Relaxed structures: P-62m CaAgP(10-10) on F-43m GaAs(111)B

2 cells of CaAgP(10-10) on 4 of GaAs(111)B, with [1-21-3] along [10-1]; the film is strained by −1.2% and −4.3% in the plane and +2.3% along its normal. The learned potential PET-MAD placed the film on the substrate, for up to three pairs of terminations. DFT then relaxed up to 6 Å on each side of the interface, with the rest of the substrate held and the rest of the film rigid, and the same atoms of each slab alone.

The strained slab of P-62m CaAgP(10-10) alone (24 Ag, 24 Ca and 24 P atoms), relaxed in r2SCAN+rVV10:
72
Lattice="7.9899 0 0 -3.9949 6.9194 0 0 0 36" pbc="T T F"
Ag -0.98 2.876 6.514
Ag 1.017 6.334 6.514
P 1.12 1.663 6.845
P 3.117 5.122 6.845
Ca 3.762 2.444 7.037
Ca -2.231 5.904 7.038
Ca 6.893 0.636 8.411
Ca 0.9 4.096 8.412
P -1.982 3.453 8.797
P 0.016 6.913 8.797
Ag 1.841 1.249 9.319
Ag 3.837 4.707 9.319
Ca 4.506 2.014 10.86
Ag -0.483 2.589 10.918
P 2.03 3.444 10.94
Ca -1.487 5.474 10.86
Ag 1.515 6.049 10.918
P -3.963 6.904 10.94
Ag 1.796 1.274 12.457
Ag 3.793 4.733 12.457
P -1.967 3.444 12.951
P 0.031 6.904 12.951
Ca 6.793 0.697 13.429
Ca 0.8 4.157 13.429
Ca 3.796 2.427 14.547
Ca -2.196 5.887 14.547
P 1.028 1.712 15.026
P 3.026 5.171 15.026
Ag -1.199 3.001 15.516
Ag 0.799 6.46 15.516
Ca 7.505 0.274 17.092
Ag 2.521 0.852 17.088
P 5.023 1.717 17.091
Ca 1.513 3.734 17.092
Ag 4.519 4.312 17.088
P -0.969 5.176 17.091
Ag -1.2 3.003 18.663
Ag 0.797 6.463 18.663
P 1.029 1.714 19.157
P 3.027 5.174 19.157
Ca 3.796 2.427 19.634
Ca -2.196 5.886 19.634
Ca 6.792 0.697 20.753
Ca 0.8 4.157 20.753
P -1.968 3.442 21.231
P 0.03 6.901 21.231
Ag 1.797 1.271 21.721
Ag 3.795 4.731 21.721
Ca 4.509 2.004 23.298
Ag -0.475 2.582 23.293
P 2.027 3.446 23.296
Ca -1.484 5.464 23.298
Ag 1.523 6.042 23.293
P -3.966 6.906 23.296
Ag 1.796 1.274 24.868
Ag 3.793 4.733 24.868
P -1.964 3.436 25.338
P 0.034 6.896 25.338
Ca 6.781 0.697 25.835
Ca 0.789 4.157 25.835
Ca 3.825 2.402 26.918
Ca -2.167 5.862 26.918
P 1.018 1.718 27.496
P 3.015 5.177 27.496
Ag -1.195 2.994 27.928
Ag 0.803 6.454 27.928
Ag 2.665 0.769 29.299
Ag 4.663 4.229 29.299
Ca 7.46 0.305 29.44
Ca 1.467 3.765 29.44
P 5.032 1.709 29.482
P -0.96 5.169 29.482

The interface (24 Ag, 28 As, 24 Ca, 28 Ga and 24 P atoms), relaxed in r2SCAN+rVV10:
128
Lattice="7.9899 0 0 -3.9949 6.9194 0 0 0 60.48" pbc="T T F"
Ga 3.992 2.481 7.383
Ga -2.154 5.673 7.383
Ga 2.153 5.671 7.379
As -0.003 0.291 7.467
As -1.746 3.308 7.465
As 1.741 3.31 7.464
As 0 6.915 7.527
Ga 0.002 0.004 9.948
Ga -1.991 3.454 9.948
Ga 1.993 3.455 9.945
Ga 0.003 6.918 10.023
As 1.993 1.155 10.812
As 6.001 1.155 10.813
As 0.002 4.604 10.812
As 3.996 4.611 10.802
Ga 1.998 1.153 13.249
Ga 5.992 1.153 13.249
Ga 0 4.613 13.249
Ga 3.995 4.613 13.249
As 0 2.307 14.065
As 3.995 2.307 14.065
As -1.998 5.766 14.065
As 1.998 5.766 14.065
Ga 0 2.307 16.511
Ga 3.995 2.307 16.511
Ga -1.998 5.766 16.511
Ga 1.998 5.766 16.511
As 0 0 17.326
As 3.995 0 17.326
As -1.997 3.46 17.326
As 1.997 3.46 17.326
Ga 0 0 19.773
Ga 3.995 0 19.773
Ga -1.997 3.46 19.773
Ga 1.997 3.46 19.773
As 1.998 1.153 20.588
As 5.992 1.153 20.588
As 0 4.613 20.588
As 3.995 4.613 20.588
Ga 1.998 1.153 23.035
Ga 5.992 1.153 23.035
Ga 0 4.613 23.035
Ga 3.995 4.613 23.035
As -0.024 2.294 23.844
As 4.012 2.317 23.827
As 2.014 5.775 23.826
As -2.015 5.757 23.883
Ga 4.045 2.205 26.265
Ga -0.084 2.267 26.285
Ga -2.016 5.767 26.348
Ga 1.927 5.866 26.265
As 1.99 3.459 26.832
As -0.054 6.896 27.186
As -0.006 0.02 27.348
As -1.986 3.457 27.355
Ga 1.521 3.19 29.148
Ca 5.663 0.976 29.223
Ca 4.041 4.656 29.338
P 3.149 1.899 30.179
P 1.203 5.248 30.175
Ag 0.845 0.731 30.286
Ag -0.96 3.836 30.273
P -2.817 5.317 31.926
P -0.972 1.758 31.959
Ag 4.619 2.77 32.068
Ag 2.689 6.101 32.062
Ca -0.39 6.705 32.051
Ca 1.553 3.217 32.206
Ag 0.871 0.484 33.614
Ag -1.154 3.997 33.613
P 3.11 1.802 34.167
P 1.108 5.271 34.169
Ca 5.881 1.101 34.585
Ca 3.888 4.566 34.605
Ca 0.876 2.829 35.724
Ca -1.121 6.289 35.724
P 0.112 0.074 36.203
P -1.886 3.534 36.203
Ag 3.875 2.25 36.693
Ag 1.877 5.71 36.693
P 4.103 0.077 38.268
Ag 1.603 0.938 38.264
Ca 6.593 1.505 38.269
P 2.105 3.537 38.268
Ag -0.394 4.397 38.264
Ca 4.596 4.965 38.269
Ag 3.871 2.25 39.84
Ag 1.874 5.71 39.84
P 0.11 0.077 40.334
P -1.887 3.537 40.334
Ca 0.877 2.829 40.811
Ca -1.121 6.289 40.811
Ca 5.87 1.1 41.93
Ca 3.873 4.559 41.93
P 3.108 1.804 42.408
P 1.111 5.264 42.408
Ag 0.878 0.52 42.898
Ag -1.119 3.98 42.898
P -0.891 1.807 44.473
Ag 4.599 2.668 44.47
Ca 1.599 3.235 44.475
P -2.889 5.266 44.473
Ag 2.602 6.127 44.47
Ca -0.398 6.695 44.475
Ag 0.875 0.52 46.045
Ag -1.122 3.98 46.045
P 3.107 1.807 46.539
P 1.109 5.266 46.539
Ca 5.871 1.099 47.016
Ca 3.873 4.559 47.016
Ca 0.876 2.829 48.135
Ca -1.121 6.289 48.135
P 0.112 0.08 48.574
P -1.885 3.539 48.574
Ag 3.872 2.254 49.091
Ag 1.874 5.713 49.091
Ag 1.608 0.947 50.634
Ag -0.389 4.407 50.634
P 4.096 0.078 50.717
Ca 6.606 1.525 50.681
P 2.098 3.537 50.717
Ca 4.609 4.984 50.681
Ag 4.043 2.351 52.109
Ag 2.045 5.811 52.109
P 0.17 0.113 52.687
P -1.827 3.573 52.687
Ca 0.721 2.736 53.164
Ca -1.277 6.196 53.164

The strained slab of P-62m CaAgP(10-10) alone (24 Ag, 24 Ca and 24 P atoms), relaxed in r2SCAN+rVV10:
72
Lattice="7.9899 0 0 -3.9949 6.9194 0 0 0 38.4" pbc="T T F"
Ca 5.687 0.98 7.402
Ca 3.69 4.44 7.402
P 3.149 1.822 7.87
P 1.151 5.281 7.87
Ag 1.022 0.593 8.468
Ag -0.975 4.053 8.468
P -0.931 1.777 9.827
P -2.929 5.237 9.827
Ag 4.579 2.646 9.926
Ca 1.581 3.226 9.889
Ag 2.581 6.106 9.926
Ca -0.417 6.686 9.889
Ag 0.835 0.489 11.478
Ag -1.162 3.949 11.478
P 3.078 1.786 11.982
P 1.08 5.245 11.982
Ca 5.848 1.075 12.433
Ca 3.851 4.535 12.433
Ca 0.854 2.808 13.549
Ca -1.144 6.268 13.549
P 0.089 0.054 14.027
P -1.908 3.513 14.027
Ag 3.852 2.229 14.517
Ag 1.855 5.689 14.517
P 4.08 0.056 16.092
Ag 1.581 0.917 16.089
Ca 6.57 1.484 16.093
P 2.083 3.516 16.092
Ag -0.417 4.376 16.089
Ca 4.573 4.944 16.093
Ag 3.849 2.229 17.664
Ag 1.851 5.689 17.664
P 0.088 0.056 18.158
P -1.91 3.516 18.158
Ca 0.854 2.808 18.635
Ca -1.143 6.268 18.635
Ca 5.848 1.079 19.754
Ca 3.85 4.538 19.754
P 3.086 1.783 20.233
P 1.088 5.243 20.233
Ag 0.856 0.499 20.723
Ag -1.142 3.959 20.723
P -0.914 1.786 22.297
Ag 4.577 2.647 22.294
Ca 1.577 3.214 22.299
P -2.911 5.245 22.297
Ag 2.579 6.106 22.294
Ca -0.421 6.674 22.299
Ag 0.853 0.499 23.869
Ag -1.145 3.959 23.869
P 3.084 1.786 24.364
P 1.087 5.245 24.364
Ca 5.848 1.078 24.841
Ca 3.851 4.538 24.841
Ca 0.854 2.808 25.959
Ca -1.144 6.268 25.959
P 0.09 0.059 26.398
P -1.908 3.518 26.398
Ag 3.849 2.233 26.916
Ag 1.852 5.692 26.916
P 4.074 0.057 28.541
Ag 1.586 0.926 28.458
Ca 6.584 1.504 28.505
P 2.076 3.516 28.541
Ag -0.412 4.386 28.458
Ca 4.586 4.963 28.505
Ag 4.02 2.33 29.933
Ag 2.023 5.79 29.933
P 0.147 0.092 30.512
P -1.85 3.552 30.512
Ca 0.698 2.716 30.988
Ca -1.299 6.175 30.988

The interface (24 Ag, 28 As, 24 Ca, 28 Ga and 24 P atoms), relaxed in r2SCAN+rVV10:
128
Lattice="7.9899 0 0 -3.9949 6.9194 0 0 0 60.48" pbc="T T F"
Ga 3.992 2.481 7.523
Ga -2.154 5.673 7.523
Ga 2.153 5.671 7.519
As -0.003 0.291 7.607
As -1.746 3.308 7.605
As 1.741 3.31 7.604
As 0 6.915 7.667
Ga 0.002 0.004 10.088
Ga -1.991 3.454 10.088
Ga 1.993 3.455 10.085
Ga 0.003 6.918 10.163
As 3.996 4.611 10.942
As 1.993 1.155 10.952
As 6.001 1.155 10.953
As 0.002 4.604 10.952
Ga 1.998 1.153 13.389
Ga 5.992 1.153 13.389
Ga 0 4.613 13.389
Ga 3.995 4.613 13.389
As 0 2.307 14.205
As 3.995 2.307 14.205
As -1.998 5.766 14.205
As 1.998 5.766 14.205
Ga 0 2.307 16.651
Ga 3.995 2.307 16.651
Ga -1.998 5.766 16.651
Ga 1.998 5.766 16.651
As 0 0 17.467
As 3.995 0 17.467
As -1.997 3.46 17.467
As 1.997 3.46 17.467
Ga 0 0 19.913
Ga 3.995 0 19.913
Ga -1.997 3.46 19.913
Ga 1.997 3.46 19.913
As 1.998 1.153 20.729
As 5.992 1.153 20.729
As 0 4.613 20.729
As 3.995 4.613 20.729
Ga 1.998 1.153 23.175
Ga 5.992 1.153 23.175
Ga 0 4.613 23.175
Ga 3.995 4.613 23.175
As 4.011 2.3 23.931
As -0.019 2.318 24.012
As 2.004 5.755 23.951
As -2.008 5.787 24.058
Ga 4.114 2.214 26.344
Ga 1.946 5.932 26.361
Ga -0.167 2.396 26.469
Ga -2.039 5.894 26.555
As 2.091 3.443 27.021
As 4.044 0.005 27.43
As 7.86 0.111 27.435
As 5.859 3.591 27.433
Ga 1.563 2.375 29.078
Ca 2.519 5.252 29.725
Ca 4.641 1.802 29.809
Ag -2.233 4.739 29.937
Ag -0.427 1.077 30.05
P 2.177 0.447 30.266
P 0.158 3.763 30.302
Ag -0.064 6.006 31.587
Ag 1.977 2.59 31.771
P 4.194 3.878 31.934
P 6.113 0.341 31.962
Ca -1.111 3.08 32.623
Ca -3.1 6.577 32.596
Ca 3.938 1.401 33.625
Ca 1.937 4.867 33.633
P -0.828 5.572 34.149
P 1.171 2.111 34.196
Ag 4.917 4.283 34.641
Ag 6.92 0.81 34.668
Ca 1.648 0.079 36.203
P 5.15 2.11 36.202
Ag 2.651 2.971 36.198
Ca -0.349 3.538 36.203
P 3.153 5.57 36.202
Ag 0.653 6.431 36.198
Ag 6.917 0.824 37.773
Ag 4.919 4.284 37.773
P 1.158 2.11 38.268
P -0.839 5.57 38.268
Ca 3.922 1.403 38.745
Ca 1.925 4.863 38.745
Ca -1.072 3.133 39.864
Ca -3.07 6.593 39.864
P 6.153 0.378 40.342
P 4.156 3.838 40.342
Ag 1.926 2.554 40.832
Ag -0.071 6.013 40.832
P 2.154 0.38 42.407
Ag -0.345 1.241 42.404
Ca 4.644 1.809 42.408
P 0.157 3.84 42.407
Ag -2.343 4.701 42.404
Ca 2.647 5.268 42.408
Ag 1.923 2.554 43.979
Ag -0.075 6.014 43.979
P 6.152 0.38 44.473
P 4.154 3.84 44.473
Ca -1.072 3.133 44.95
Ca -3.069 6.593 44.95
Ca 3.922 1.403 46.069
Ca 1.924 4.863 46.069
P 1.16 2.108 46.547
P -0.838 5.568 46.547
Ag 6.92 0.824 47.037
Ag 4.922 4.284 47.037
P 5.163 2.118 48.542
P 3.165 5.578 48.542
Ca 1.637 0.08 48.629
Ag 2.645 2.972 48.582
Ca -0.36 3.54 48.629
Ag 0.648 6.432 48.582
Ag 6.948 0.84 50.165
Ag 4.95 4.3 50.165
P 1.145 2.099 50.688
P -0.852 5.559 50.688
Ca 4.03 1.46 51.076
Ca 2.033 4.92 51.076
Ca -1.095 3.111 52.439
Ca -3.093 6.571 52.439
P 6.254 0.435 52.663
P 4.257 3.894 52.663
Ag 2.159 2.691 52.984
Ag 0.161 6.151 52.984

The strained slab of P-62m CaAgP(10-10) alone (24 Ag, 24 Ca and 24 P atoms), relaxed in r2SCAN+rVV10:
72
Lattice="7.9899 0 0 -3.9949 6.9194 0 0 0 36" pbc="T T F"
P 2.211 0.419 6.527
Ca 4.62 1.811 6.542
P 0.205 3.873 6.524
Ca 2.613 5.265 6.541
Ag -0.163 1.356 6.722
Ag -2.163 4.822 6.721
Ag 1.955 2.579 8.071
Ag -0.042 6.04 8.068
P 6.152 0.387 8.493
P 4.154 3.849 8.493
Ca -1.026 3.164 9.057
Ca -3.022 6.624 9.058
Ca 3.932 1.413 10.145
Ca 1.934 4.873 10.146
P 1.182 2.126 10.669
P -0.816 5.586 10.669
Ag 6.94 0.844 11.143
Ag 4.943 4.304 11.143
Ca 1.657 0.095 12.7
P 5.159 2.126 12.699
Ag 2.66 2.987 12.696
Ca -0.34 3.554 12.7
P 3.162 5.586 12.699
Ag 0.662 6.447 12.696
Ag 6.926 0.84 14.271
Ag 4.928 4.3 14.271
P 1.167 2.126 14.765
P -0.83 5.586 14.765
Ca 3.931 1.419 15.242
Ca 1.934 4.879 15.242
Ca -1.063 3.149 16.361
Ca -3.061 6.608 16.361
P 6.162 0.394 16.839
P 4.165 3.854 16.839
Ag 1.935 2.569 17.329
Ag -0.062 6.029 17.329
P 2.163 0.396 18.904
Ag -0.336 1.257 18.901
Ca 4.653 1.824 18.906
P 0.166 3.856 18.904
Ag -2.334 4.717 18.901
Ca 2.656 5.284 18.906
Ag 1.932 2.57 20.476
Ag -0.066 6.029 20.476
P 6.161 0.396 20.97
P 4.163 3.856 20.97
Ca -1.063 3.149 21.448
Ca -3.06 6.608 21.448
Ca 3.931 1.419 22.566
Ca 1.933 4.879 22.566
P 1.169 2.124 23.045
P -0.829 5.583 23.045
Ag 6.929 0.84 23.535
Ag 4.931 4.299 23.535
P 5.172 2.134 25.039
P 3.174 5.594 25.039
Ca 1.646 0.096 25.126
Ag 2.654 2.988 25.079
Ca -0.351 3.556 25.126
Ag 0.657 6.447 25.079
Ag 6.957 0.856 26.663
Ag 4.959 4.316 26.663
P 1.154 2.115 27.185
P -0.843 5.574 27.185
Ca 4.039 1.476 27.574
Ca 2.042 4.935 27.574
Ca -1.086 3.127 28.937
Ca -3.084 6.587 28.937
P 6.263 0.45 29.161
P 4.266 3.91 29.161
Ag 2.168 2.707 29.481
Ag 0.17 6.167 29.481
